Relaxed structures: Pt on InGaP2(001)

The contact is strained to fit the semiconductor's face, in one or more orientations, and the learned potential PET-MAD chose the terminations. DFT then relaxed each cell, with the semiconductor's middle held.

A periodic cell with two interfaces (Ga20In21P45Pt69), relaxed in r2SCAN:
155
Lattice="4.002 8.0041 0 -8.0041 4.002 0 -2.976 1.4265 37.463" pbc="T T T"
P -6.003 4.002 0
P -2.001 4.002 0
P 2.001 4.002 0
P -2.001 8.004 0
P 2.001 8.004 0
In -2.001 2.001 1.549
In -6.003 6.003 1.549
In -2.001 6.003 1.549
In 2.001 6.003 1.549
In -2.001 10.005 1.549
P -4.002 2.001 3.098
P 0 2.001 3.098
P -4.002 6.003 3.098
P 0 6.003 3.098
P -4.002 10.005 3.098
Ga -8.004 4.002 4.406
Ga -4.002 4.002 4.406
Ga 0 4.002 4.406
Ga -4.002 8.004 4.406
Ga 0 8.004 4.406
P -5.99 3.976 5.673
P -2.004 3.964 5.741
P -1.981 7.943 5.71
P 1.989 7.953 5.731
P -6.018 8.108 5.73
In -6.008 6.03 7.112
In -1.977 9.965 7.212
In -1.995 1.929 7.28
In -1.993 5.954 7.314
In 1.916 6.048 7.442
P -7.918 5.814 8.718
P -4.097 5.981 8.718
P -3.916 10.115 8.801
P -3.964 2.058 8.894
P -0.13 6.091 9.028
Pt -4.137 4.073 9.943
Pt -7.298 3.95 9.965
Ga -0.914 8.03 10.045
Pt -3.294 9.047 10.697
Ga -1.876 3.571 10.824
Pt -4.576 6.721 10.804
Pt -7.564 6.558 10.922
Ga -1.254 0.753 11.125
Pt -0.218 5.267 11.322
Pt -3.544 1.813 11.417
Ga -5.685 9.013 11.44
Pt -5.614 4.415 12.202
Pt 1.396 7.214 12.294
Pt -1.43 7.808 12.433
In -3.047 5.574 12.804
Ga -2.369 10.128 12.754
P -6.619 6.279 13
Pt -4.634 7.676 13.423
P -3.33 2.365 13.648
P -0.162 5.077 13.627
P -5.015 11.453 13.839
Pt -7.265 4.686 14.647
Pt -4.525 4.041 14.728
Pt -1.821 3.806 14.792
Pt -0.987 9.288 14.834
Pt -1.308 6.567 14.888
Pt -7.078 7.487 14.89
Pt -3.714 9.874 14.856
Pt 1.464 6.197 15.057
Pt 1.871 9.029 15.103
P -4.198 7.102 15.673
Pt -5.794 5.78 16.743
Pt -2.562 8.253 16.842
Pt -3.396 2.653 16.941
Pt -6.159 3.054 16.895
Pt -3.034 5.442 16.871
Pt -0.546 2.255 16.963
Pt -0.224 5.016 16.986
Pt 0.178 7.824 17.008
Pt -5.368 8.595 17.004
Pt -4.952 11.439 17.033
Pt -1.815 3.859 18.889
Pt -4.603 4.24 18.868
Pt -7.33 4.668 18.87
Pt -1.418 6.66 18.895
Pt -4.21 7.012 18.92
Pt -7.008 7.414 18.889
Pt 1.807 9.067 18.883
Pt -0.987 9.448 18.895
Pt -3.727 9.831 18.896
Pt -6.611 10.206 18.911
Pt -4.983 11.437 20.724
Pt -3.378 2.625 20.846
Pt -6.144 3.066 20.839
Pt -2.993 5.441 20.776
Pt -8.546 6.274 20.815
Pt 0.187 7.84 20.842
Pt -5.436 8.584 20.818
Pt -0.179 5.023 20.873
Pt -5.816 5.856 20.882
Pt -2.572 8.265 20.855
Pt -1.986 0.992 22.674
Pt -3.965 9.876 22.664
Pt -1.7 3.818 22.828
Pt -4.579 4.184 22.837
Pt -7.337 4.57 22.839
Pt -1.39 6.695 22.837
Pt -4.261 7.048 22.826
Pt -6.631 10.302 22.82
Pt -0.979 9.441 22.961
Pt -6.982 7.433 23.149
P -2.979 5.432 24.022
P 0.813 9.322 24.479
P -2.769 9.561 24.475
P -7.022 5.782 24.74
P -6.934 9.094 24.723
Pt -2.995 3.396 25.363
Pt -2.961 7.479 25.352
Pt -4.907 5.45 25.512
Pt -1.045 5.421 25.5
Pt -6.912 3.508 25.614
Pt -9.05 5.342 25.621
Pt 0.956 7.362 25.609
Pt -4.911 9.53 25.616
Pt -0.979 9.436 25.916
In -1.003 3.429 27.391
In -4.951 7.44 27.391
In -4.928 3.577 27.598
In -1.027 7.287 27.593
In -4.98 11.44 27.597
P -6.979 7.435 28.999
P -6.965 3.444 29.179
P -2.922 3.453 29.155
P -3.032 7.409 29.153
P -6.996 11.418 29.178
Ga -6.985 5.471 30.411
Ga -6.97 9.394 30.413
Ga -2.969 9.421 30.45
Ga 1.019 9.443 30.45
Ga -2.976 5.431 30.477
P -8.975 5.44 31.745
P -4.98 9.42 31.746
P -4.994 5.434 31.753
P -0.958 5.425 31.754
P -0.975 9.431 31.758
In -4.977 3.427 33.299
In -8.979 7.429 33.299
In -4.977 7.429 33.299
In -0.975 7.429 33.299
In -4.977 11.432 33.299
P -2.976 3.427 34.848
P -6.978 7.429 34.848
P -2.976 7.429 34.848
P -6.978 11.432 34.848
P -2.976 11.432 34.848
Ga -6.978 5.428 36.155
Ga -2.976 5.428 36.155
Ga -6.978 9.431 36.155
Ga -2.976 9.431 36.155
Ga 1.026 9.431 36.155

A periodic cell with two interfaces (Ga17In17P36Pt61), relaxed in r2SCAN:
131
Lattice="8.0041 0 0 0 8.0041 0 -4.0954 -2.084 38.9485" pbc="T T T"
P 2.001 0 0
P 6.003 0 0
P 2.001 4.002 0
P 6.003 4.002 0
In 2.001 2.001 1.549
In 6.003 2.001 1.549
In 2.001 6.003 1.549
In 6.003 6.003 1.549
P 0 2.001 3.098
P 4.002 2.001 3.098
P 0 6.003 3.098
P 4.002 6.003 3.098
Ga 0 0 4.406
Ga 4.002 0 4.406
Ga 0 4.002 4.406
Ga 4.002 4.002 4.406
P 5.979 4.016 5.688
P 1.997 4.059 5.687
P 2.036 -0.047 5.753
P 5.981 -0.008 5.785
In 2.216 2.033 7.144
In 6.068 2.069 7.323
In 5.638 5.95 7.348
In 2.33 5.959 7.361
P -0.169 5.835 8.77
P -0.241 3.634 8.923
P 3.974 2.81 8.992
Pt 3.981 5.124 9.408
Ga -0.022 0.763 9.62
Pt 1.697 2.622 9.666
Pt 5.457 1.165 9.834
Pt 1.685 6.963 9.786
P 4.12 7.281 10.33
Pt 6.409 6.496 10.608
Pt -0.623 3.057 11.18
Pt 3.075 1.08 11.319
Ga 0.72 5.19 11.387
Ga 5.344 4.334 11.665
Pt 2.832 3.922 11.858
In -0.977 0.544 12.371
Pt 4.664 7.229 12.647
Pt 1.401 7.151 12.893
Pt 1.158 2.096 13.14
Pt -0.922 5.652 13.367
P 3.063 0.772 13.594
P 2.284 5.185 13.757
Pt -1.438 2.797 13.908
Pt 4.537 4.675 14.066
Pt 6.253 -0.009 14.877
Pt 3.125 2.509 15.107
Pt 0.783 4.287 15.105
Pt 3.181 6.967 15.059
Ga 0.398 1.553 15.476
P 6.071 5.8 15.466
P 5.307 2.075 15.68
Pt 2.157 0.598 16.95
Pt 4.491 5.705 17.127
Pt 4.797 0.382 17.213
Pt 1.812 5.943 17.155
Pt -0.435 -0.05 17.33
Pt -1.049 2.654 17.277
Pt -0.773 5.278 17.287
Pt 4.274 3.114 17.527
Pt 1.598 3.2 17.465
Pt 3.203 -0.705 19.224
Pt 5.892 6.937 19.311
Pt 0.425 1.463 19.43
Pt 2.904 4.604 19.417
Pt 5.704 1.609 19.521
Pt 0.591 6.744 19.543
Pt 0.241 4.111 19.612
Pt 5.594 4.282 19.569
Pt 3.009 1.904 19.655
Pt 4.264 5.968 21.364
Pt -0.926 0.228 21.455
Pt 1.737 0.12 21.641
Pt -1.089 5.566 21.61
Pt 4.36 0.631 21.697
Pt 1.617 5.438 21.707
Pt 1.397 2.772 21.785
Pt -1.32 2.879 21.75
Pt 4.071 3.334 21.81
Ga -2.255 -0.572 23.465
Pt 3.145 -1.171 23.707
Pt 0.238 -1.148 23.811
Pt -0.112 1.493 23.835
Pt -0.133 4.154 23.839
Pt 2.572 4.142 23.947
Pt 5.303 4.982 23.914
Pt 2.545 1.448 23.975
Pt 5.231 1.948 23.978
P 3.738 5.415 25.531
P -0.167 5.458 25.692
P 3.872 1.433 25.797
P -0.07 1.43 26.046
Pt 3.247 -0.633 26.63
Pt -2.137 0.667 26.585
Pt 1.819 4.723 26.642
Pt 0.579 -0.644 26.695
Pt -0.859 3.439 26.671
Pt 4.451 3.457 26.67
Pt -2.196 5.942 26.748
Pt 1.94 2.017 26.956
In -2.076 -0.422 28.986
In 1.939 -0.012 28.984
In -2.123 4.111 28.967
In 1.886 3.775 29.093
P -0.082 -0.095 30.572
P 3.932 -0.092 30.583
P -0.145 3.926 30.613
P 3.923 3.927 30.615
Ga -0.121 1.909 31.906
Ga 3.928 1.912 31.914
Ga -0.078 5.925 31.923
Ga 3.898 5.927 31.929
P -2.096 1.913 33.24
P 1.903 1.915 33.21
P -2.091 5.926 33.228
P 1.908 5.92 33.241
In -2.094 -0.083 34.784
In 1.908 -0.083 34.784
In -2.094 3.919 34.784
In 1.908 3.919 34.784
P -0.093 -0.083 36.333
P 3.909 -0.083 36.333
P -0.093 3.919 36.333
P 3.909 3.919 36.333
Ga -0.093 1.918 37.641
Ga 3.909 1.918 37.641
Ga -0.093 5.92 37.641
Ga 3.909 5.92 37.641

A periodic cell with two interfaces (Ga16In16P37Pt56), relaxed in r2SCAN:
125
Lattice="8.0041 0 0 0 8.0041 0 0.4987 0.9415 37.4468" pbc="T T T"
P 2.001 0 0
P 6.003 0 0
P 2.001 4.002 0
P 6.003 4.002 0
In 2.001 2.001 1.549
In 6.003 2.001 1.549
In 2.001 6.003 1.549
In 6.003 6.003 1.549
P 4.002 2.001 3.098
P 8.004 2.001 3.098
P 4.002 6.003 3.098
P 8.004 6.003 3.098
Ga 4.002 4.002 4.406
Ga 8.004 4.002 4.406
Ga 4.002 8.004 4.406
Ga 8.004 8.004 4.406
P 2.001 4.002 5.72
P 6.003 3.986 5.714
P 1.991 7.984 5.715
P 6.013 7.982 5.714
In 5.481 5.97 7.219
In 1.895 1.989 7.265
In 6.086 1.983 7.272
In 2.519 5.989 7.255
P 8.072 6.252 8.635
P 3.991 1.691 8.697
P 7.994 2.235 8.94
P 4.056 7.713 9.555
Pt 8.023 4.344 9.9
Pt 5.89 6.286 9.873
Pt 7.99 8.153 9.948
Pt 2.211 6.344 10.037
Pt 4.036 1.515 11.007
P 4.089 5.391 11.037
Pt 8.055 2.221 11.623
Ga 1.951 0.356 11.729
Ga 1.807 4.089 11.654
Ga 6.281 0.399 11.978
Ga 6.525 4.172 12.033
Pt 8.073 6.229 11.978
Pt 4.136 3.66 12.558
Pt 5.127 6.289 12.925
Pt 0.344 0.399 13.624
Pt 4.353 1.008 13.632
Pt 0.389 4.016 13.747
P 0.337 6.233 14.387
P 4.33 3.011 14.81
P 4.181 7.073 14.872
P 0.365 2.175 15.071
Pt 6.412 1.033 15.648
Pt 6.396 6.362 15.588
Pt 2.299 0.989 15.661
Pt 6.266 3.736 15.721
Pt 2.192 6.323 15.727
Pt 2.392 3.707 15.755
Pt 4.367 7.68 17.101
Pt 4.349 2.351 17.206
Pt 0.275 5.058 17.205
Pt 0.334 2.405 17.342
Pt 4.32 5.032 17.285
Pt 0.303 7.722 17.259
Pt 2.375 1.04 18.626
Pt 6.302 1.051 18.654
Pt 2.3 3.712 18.734
Pt 6.328 3.722 18.731
Pt 2.3 6.377 18.664
Pt 6.333 6.384 18.662
Pt 4.336 7.708 20.035
Pt 4.347 2.367 20.123
Pt 4.309 5.039 20.112
Pt 0.325 7.71 20.08
Pt 0.304 2.376 20.166
Pt 0.296 5.044 20.193
Pt 2.315 1.041 21.498
Pt 2.26 6.345 21.525
Pt 6.379 1.03 21.556
Pt 2.214 3.69 21.598
Pt 6.347 6.369 21.554
Pt 6.354 3.705 21.654
Pt 4.313 7.656 22.825
Pt 4.173 5.027 22.885
Pt 0.409 7.731 22.894
Pt 4.261 2.309 22.983
Pt 0.398 2.519 23.176
Pt 7.844 5.221 23.68
P 5.915 4.199 24.002
Pt 2.431 6.433 24.554
Pt 2.444 3.514 24.666
P 4.375 0.779 24.787
P 8.2 0.893 24.762
Pt 6.261 7.392 24.848
Pt 6.213 2.189 24.966
P 1.026 4.989 25.596
Pt 2.35 0.931 25.697
Pt 4.594 5.006 25.781
Pt 7.677 0.917 27.021
In 2.868 3.074 27.291
In 2.847 6.792 27.283
In 6.238 3.384 27.374
In 6.259 6.517 27.36
Pt 0.511 4.939 27.975
P 0.599 2.54 28.508
P 0.613 7.333 28.535
P 4.538 2.945 29.191
P 4.547 6.954 29.172
Ga 0.59 0.944 30.362
Ga 4.559 0.942 30.446
Ga 0.411 4.94 30.407
Ga 4.432 4.954 30.427
P 2.542 0.943 31.732
P 6.589 0.942 31.701
P 2.416 4.946 31.71
P 6.454 4.945 31.728
In 2.5 2.943 33.282
In 6.502 2.943 33.282
In 2.5 6.945 33.282
In 6.502 6.945 33.282
P 0.499 2.943 34.831
P 4.501 2.943 34.831
P 0.499 6.945 34.831
P 4.501 6.945 34.831
Ga 0.499 0.942 36.139
Ga 4.501 0.942 36.139
Ga 0.499 4.944 36.139
Ga 4.501 4.944 36.139

A periodic cell with two interfaces (Ga20In20P45Pt73), relaxed in r2SCAN:
158
Lattice="4.002 4.002 0 -12.0061 8.0041 0 -4.5794 2.6546 37.9413" pbc="T T T"
P -6.003 4.002 0
P -2.001 4.002 0
P 2.001 4.002 0
P -10.005 8.004 0
P -6.003 8.004 0
In -2.001 2.001 1.549
In -6.003 6.003 1.549
In -2.001 6.003 1.549
In -10.005 10.005 1.549
In -6.003 10.005 1.549
P 0 2.001 3.098
P -8.004 6.003 3.098
P -4.002 6.003 3.098
P 0 6.003 3.098
P -8.004 10.005 3.098
Ga -4.002 4.002 4.406
Ga 0 4.002 4.406
Ga -12.006 8.004 4.406
Ga -8.004 8.004 4.406
Ga -4.002 8.004 4.406
P -6.005 3.968 5.676
P 1.99 3.979 5.726
P -1.99 4.074 5.697
P -10.009 7.966 5.725
P -5.992 8.007 5.754
In -1.997 2.062 7.177
In -5.981 5.925 7.23
In -1.984 6.046 7.314
In -9.997 9.956 7.295
In -5.997 10.008 7.375
P -0.075 1.801 8.815
P -3.998 5.907 8.838
P 0.066 6.206 8.8
P -7.878 6.074 8.934
P -8.045 9.906 8.913
Ga 0.761 4.231 9.84
Ga -4.987 7.851 9.89
Pt -8.675 11.842 9.934
Pt -7.542 8.03 10.157
Pt -3.686 4.015 10.312
Pt -0.579 2.547 11.027
Pt -7.33 5.317 11.166
Pt -9.596 9.729 11.353
Pt -3.481 6.405 11.713
P -5.173 4.949 11.75
P -2.714 2.66 11.938
Pt 1.707 4.284 12.144
Pt -5.789 7.947 12.334
Ga -11.65 8.646 12.372
P -7.871 8.844 12.495
Ga -8.418 5.815 13.406
Pt -1.366 3.423 13.648
Pt -6.232 4.225 13.552
Pt -9.595 7.973 13.684
Pt -8.236 10.688 13.74
Ga -2.316 5.713 13.788
Pt 0.278 5.851 13.835
P -11.034 11.528 14.238
P -5.435 7.363 14.473
Pt -11.72 9.474 14.888
Pt -5.728 5.635 15.827
Pt -8.413 6.437 15.82
Pt -3.673 7.72 15.818
Pt -1.003 7.054 15.869
Pt -3.011 5.012 16.034
Pt -9.62 11.777 16.001
Pt -2.246 2.374 16.109
Pt -0.303 4.341 16.085
Pt -6.457 8.468 16.074
Pt -9.076 9.114 16.087
Pt -7.009 11.095 16.064
Pt -6.178 4.2 18.18
Pt -6.877 6.859 18.236
Pt -4.826 8.9 18.228
Pt -0.844 2.868 18.325
Pt -3.523 3.545 18.333
Pt 1.167 4.895 18.346
Pt -1.508 5.543 18.324
Pt -4.198 6.222 18.251
Pt -9.529 7.582 18.306
Pt -12.182 8.257 18.316
Pt -7.542 9.594 18.29
Pt -10.226 10.233 18.313
Pt -4.744 4.784 20.538
Pt -7.389 5.449 20.525
Pt -2.755 6.792 20.527
Pt -5.385 7.44 20.469
Pt -8.073 8.125 20.504
Pt -6.065 10.14 20.497
Pt -0.06 6.105 20.617
Pt -10.747 8.797 20.627
Pt -13.417 9.453 20.642
Pt -8.74 10.796 20.58
Pt -11.41 11.462 20.581
Pt -2.083 4.122 20.676
Pt -6.58 8.65 22.675
Pt -5.281 3.306 22.79
Pt -8.569 6.64 22.812
Pt -3.27 5.331 22.939
Pt -5.968 5.982 22.916
Pt -11.198 7.292 22.948
Pt -3.924 8.035 22.924
Pt -9.211 9.275 22.927
Pt -11.855 9.94 22.882
Pt -0.58 4.629 23.032
Pt -9.898 11.973 22.98
Pt -2.626 2.638 23.166
P -4.45 6.491 24.559
P -8.704 10.784 24.612
P -12.749 10.869 24.688
P -0.527 6.754 24.812
P -8.603 6.604 24.987
Pt -8.636 8.729 25.826
Pt -6.569 6.622 25.922
Pt -4.609 8.526 25.889
Pt -12.611 8.761 25.851
Pt -10.64 10.727 25.931
Pt -6.683 10.699 25.904
Pt -0.556 4.746 25.981
Pt -2.536 6.67 26.018
Pt -2.57 2.714 26.094
Pt -4.545 4.705 26.087
In -10.613 8.687 27.854
In -6.68 8.75 27.861
In -10.534 12.672 27.941
In -2.501 4.607 28.049
In -6.628 4.695 27.993
Pt -4.614 6.686 28.103
P -8.626 8.696 29.544
P -12.556 8.658 29.583
P -4.671 8.685 29.616
P -12.519 12.636 29.633
P -4.575 4.665 29.659
Ga -0.569 6.596 30.948
Ga -8.602 6.754 30.906
Ga -12.562 10.633 30.922
Ga -8.583 10.669 30.89
Ga -4.599 6.681 30.96
P -6.615 6.657 32.223
P -2.576 6.664 32.227
P -14.57 10.661 32.228
P -10.567 10.656 32.23
P -6.59 10.657 32.217
In -6.58 4.656 33.777
In -2.578 4.656 33.777
In -10.582 8.658 33.777
In -6.58 8.658 33.777
In -10.582 12.66 33.777
P -4.579 4.656 35.326
P -12.583 8.658 35.326
P -8.581 8.658 35.326
P -4.579 8.658 35.326
P -12.583 12.66 35.326
Ga -8.581 6.657 36.634
Ga -4.579 6.657 36.634
Ga -0.577 6.657 36.634
Ga -12.583 10.659 36.634
Ga -8.581 10.659 36.634
